Relaxed structures: Fm-3m SrO(100) on P63/mmc Li3P(0001)

6 cells of SrO(100) on 5 of Li3P(0001), with [01-1] along [1-100]; the film is strained by +0.4% and −3.4% in the plane and +1.0% along its normal. The learned potential PET-MAD placed the film on the substrate, for up to three pairs of terminations. DFT then relaxed up to 6 Å on each side of the interface, with the rest of the substrate held and the rest of the film rigid, and the same atoms of each slab alone.

The interface (90 Li, 42 O, 30 P and 42 Sr atoms), relaxed in r2SCAN+rVV10:
204
Lattice="0 7.3111 0 -10.5526 -3.6555 0 0 0 51.84" pbc="T T F"
Li -8.441 -2.435 6.674
Li -10.551 1.22 6.674
Li -6.33 1.22 6.674
Li -2.109 1.22 6.674
Li -4.22 4.876 6.674
P -6.332 -1.218 7.808
P -8.443 2.437 7.808
P -4.222 2.437 7.808
P -0.001 2.437 7.808
P -2.111 6.093 7.808
Li -8.443 0 7.921
Li -4.221 0 7.921
Li 0 0 7.921
Li -6.332 3.655 7.921
Li -2.111 3.655 7.921
Li -8.444 -2.437 9.097
Li -6.333 1.218 9.097
Li -2.112 1.218 9.097
Li -4.223 4.874 9.097
Li -0.002 4.874 9.097
Li -6.334 -1.218 10.333
Li -8.444 2.437 10.333
Li -4.223 2.437 10.333
Li -0.002 2.437 10.333
Li -2.113 6.093 10.333
P -8.442 -2.437 11.571
Li -8.442 0 11.571
Li -4.221 0 11.571
Li 0 0 11.571
P -6.332 1.219 11.571
P -2.111 1.219 11.571
Li -6.332 3.656 11.571
Li -2.111 3.656 11.571
P -4.221 4.874 11.571
P 0 4.874 11.571
Li -6.332 -1.218 12.823
Li -8.442 2.437 12.823
Li -4.221 2.437 12.823
Li 0 2.437 12.823
Li -2.111 6.093 12.823
Li -8.442 -2.437 14.087
Li -6.332 1.219 14.087
Li -2.111 1.219 14.087
Li -4.221 4.874 14.087
Li 0 4.874 14.087
P -6.332 -1.218 15.338
Li -8.442 0 15.338
Li -4.221 0 15.338
Li 0 0 15.338
P -8.442 2.437 15.338
P -4.221 2.437 15.338
P 0 2.437 15.338
Li -6.332 3.656 15.338
Li -2.111 3.656 15.338
P -2.111 6.093 15.338
Li -8.442 -2.437 16.59
Li -6.332 1.219 16.59
Li -2.111 1.219 16.59
Li -4.221 4.874 16.59
Li 0 4.874 16.59
Li -6.332 -1.218 17.854
Li -8.442 2.437 17.854
Li -4.221 2.437 17.854
Li 0 2.437 17.854
Li -2.111 6.093 17.854
P -8.442 -2.437 19.105
Li -8.442 0 19.105
Li -4.221 0 19.105
Li 0 0 19.105
P -6.332 1.219 19.105
P -2.111 1.219 19.105
Li -6.332 3.656 19.105
Li -2.111 3.656 19.105
P -4.221 4.874 19.105
P 0 4.874 19.105
Li -6.332 -1.218 20.356
Li -8.442 2.437 20.356
Li -4.221 2.437 20.356
Li 0 2.437 20.356
Li -2.111 6.093 20.356
Li -8.442 -2.437 21.621
Li -6.332 1.219 21.621
Li -2.111 1.219 21.621
Li -4.221 4.874 21.621
Li 0 4.874 21.621
Li -10.546 -3.646 22.765
Li -8.451 0.01 22.768
Li -6.327 3.656 22.816
Li -2.118 3.656 22.816
P -6.34 -1.212 22.876
Li -4.223 -0.02 22.879
P -8.444 2.442 22.86
P -4.223 2.418 22.857
P -0.001 2.442 22.859
P -2.105 6.099 22.876
Li -8.372 -2.375 24.073
Li -6.353 1.214 24.08
Li -2.096 1.214 24.08
Li -4.224 4.784 24.107
Li -0.076 4.936 24.072
Li -4.225 2.135 25.405
Li -8.436 2.492 25.378
Li -0.015 2.495 25.375
Li -6.069 -1.088 25.55
Li -2.378 6.221 25.551
Li -10.527 -3.584 25.897
Li -8.478 0.071 25.905
Li -6.285 3.718 26.142
Li -2.166 3.717 26.144
P -8.474 -2.397 26.509
P -10.532 1.258 26.507
P -4.225 4.805 26.547
P -6.354 1.253 26.602
P -2.095 1.253 26.601
Li -4.223 -0.296 27.571
Li -4.223 2.713 27.787
Li -7.942 2.812 27.825
Li -0.5 2.808 27.823
Li -7.538 -0.63 27.896
Li -0.902 6.685 27.896
Sr -5.925 4.79 29.513
Sr -2.518 4.79 29.509
O -4.222 -0.611 29.64
Sr -9.445 -2.524 29.672
O -7.713 -0.68 29.72
Sr -9.55 1.131 29.67
Sr -6 1.161 29.737
Sr -2.444 1.161 29.737
O -4.221 2.93 29.696
O -7.776 2.951 29.695
O -0.667 2.951 29.694
O -0.73 6.631 29.72
O -9.494 -2.513 32.222
Sr -7.73 -0.695 32.238
Sr -4.221 -0.695 32.212
O -9.502 1.142 32.221
Sr -7.736 2.979 32.236
Sr -4.221 2.987 32.238
Sr -0.707 2.979 32.236
O -5.971 4.797 32.176
O -2.472 4.797 32.176
Sr -0.713 6.616 32.238
O -5.982 1.147 32.258
O -2.461 1.147 32.258
Sr -9.498 -2.512 34.818
O -7.739 -0.684 34.818
O -4.221 -0.684 34.818
Sr -9.498 1.144 34.818
Sr -5.98 1.144 34.818
Sr -2.463 1.144 34.818
O -7.739 2.971 34.818
O -4.221 2.971 34.818
O -0.704 2.971 34.818
Sr -5.98 4.799 34.818
Sr -2.463 4.799 34.818
O -0.704 6.627 34.818
O -9.498 -2.512 37.417
Sr -7.739 -0.684 37.417
Sr -4.221 -0.684 37.417
O -9.498 1.144 37.417
O -5.98 1.144 37.417
O -2.463 1.144 37.417
Sr -7.739 2.971 37.417
Sr -4.221 2.971 37.417
Sr -0.704 2.971 37.417
O -5.98 4.799 37.417
O -2.463 4.799 37.417
Sr -0.704 6.627 37.417
Sr -9.498 -2.512 40.016
O -7.739 -0.684 40.016
O -4.221 -0.684 40.016
Sr -9.498 1.144 40.016
Sr -5.98 1.144 40.016
Sr -2.463 1.144 40.016
O -7.739 2.971 40.016
O -4.221 2.971 40.016
O -0.704 2.971 40.016
Sr -5.98 4.799 40.016
Sr -2.463 4.799 40.016
O -0.704 6.627 40.016
O -9.498 -2.511 42.611
Sr -7.738 -0.683 42.615
Sr -4.221 -0.683 42.615
O -9.498 1.145 42.611
O -5.981 1.145 42.611
O -2.463 1.145 42.611
Sr -7.738 2.972 42.615
Sr -4.221 2.972 42.615
Sr -0.703 2.972 42.615
O -5.981 4.8 42.611
O -2.463 4.8 42.611
Sr -0.703 6.628 42.615
O -7.74 -0.688 45.11
O -4.223 -0.688 45.11
O -7.74 2.967 45.11
O -4.223 2.968 45.11
O -0.705 2.967 45.11
O -0.705 6.623 45.11
Sr -9.498 -2.512 45.189
Sr -9.498 1.143 45.189
Sr -5.98 1.143 45.189
Sr -2.463 1.143 45.189
Sr -5.98 4.799 45.189
Sr -2.463 4.799 45.189

The strained slab of Fm-3m SrO(100) alone (42 O and 42 Sr atoms), relaxed in r2SCAN+rVV10:
84
Lattice="0 7.3111 0 -10.5526 -3.6555 0 0 0 28.8" pbc="T T F"
Sr -9.496 -2.511 6.646
Sr -9.496 1.145 6.646
Sr -5.978 1.145 6.646
Sr -2.461 1.145 6.646
Sr -5.978 4.8 6.646
Sr -2.461 4.8 6.646
O -7.737 -0.684 6.709
O -4.22 -0.684 6.709
O -7.737 2.972 6.709
O -4.22 2.972 6.709
O -0.702 2.972 6.709
O -0.702 6.627 6.709
O -9.496 -2.51 9.187
Sr -7.737 -0.683 9.213
Sr -4.22 -0.683 9.213
O -9.496 1.145 9.187
O -5.978 1.145 9.187
O -2.461 1.145 9.187
Sr -7.737 2.973 9.213
Sr -4.22 2.973 9.213
Sr -0.702 2.973 9.213
O -5.978 4.801 9.187
O -2.461 4.801 9.187
Sr -0.702 6.628 9.213
Sr -9.495 -2.51 11.801
O -7.737 -0.682 11.801
O -4.219 -0.682 11.801
Sr -9.495 1.145 11.801
Sr -5.978 1.145 11.801
Sr -2.46 1.145 11.801
O -7.737 2.973 11.801
O -4.219 2.973 11.801
O -0.702 2.973 11.801
Sr -5.978 4.801 11.801
Sr -2.46 4.801 11.801
O -0.702 6.629 11.801
O -9.495 -2.51 14.4
Sr -7.737 -0.682 14.4
Sr -4.219 -0.682 14.4
O -9.495 1.145 14.4
O -5.978 1.145 14.4
O -2.46 1.145 14.4
Sr -7.737 2.973 14.4
Sr -4.219 2.973 14.4
Sr -0.702 2.973 14.4
O -5.978 4.801 14.4
O -2.46 4.801 14.4
Sr -0.702 6.629 14.4
Sr -9.495 -2.51 16.999
O -7.737 -0.682 16.999
O -4.219 -0.682 16.999
Sr -9.495 1.145 16.999
Sr -5.978 1.145 16.999
Sr -2.46 1.145 16.999
O -7.737 2.973 16.999
O -4.219 2.973 16.999
O -0.702 2.973 16.999
Sr -5.978 4.801 16.999
Sr -2.46 4.801 16.999
O -0.702 6.629 16.999
O -9.496 -2.509 19.594
Sr -7.736 -0.681 19.598
Sr -4.218 -0.681 19.598
O -9.496 1.146 19.594
O -5.979 1.146 19.594
O -2.461 1.146 19.594
Sr -7.736 2.974 19.598
Sr -4.218 2.974 19.598
Sr -0.701 2.974 19.598
O -5.979 4.802 19.594
O -2.461 4.802 19.594
Sr -0.701 6.63 19.598
O -7.738 -0.686 22.093
O -4.22 -0.686 22.093
O -7.738 2.969 22.093
O -4.22 2.969 22.093
O -0.703 2.969 22.093
O -0.703 6.625 22.093
Sr -9.495 -2.511 22.172
Sr -9.495 1.145 22.172
Sr -5.978 1.145 22.172
Sr -2.46 1.145 22.172
Sr -5.978 4.801 22.172
Sr -2.46 4.801 22.172
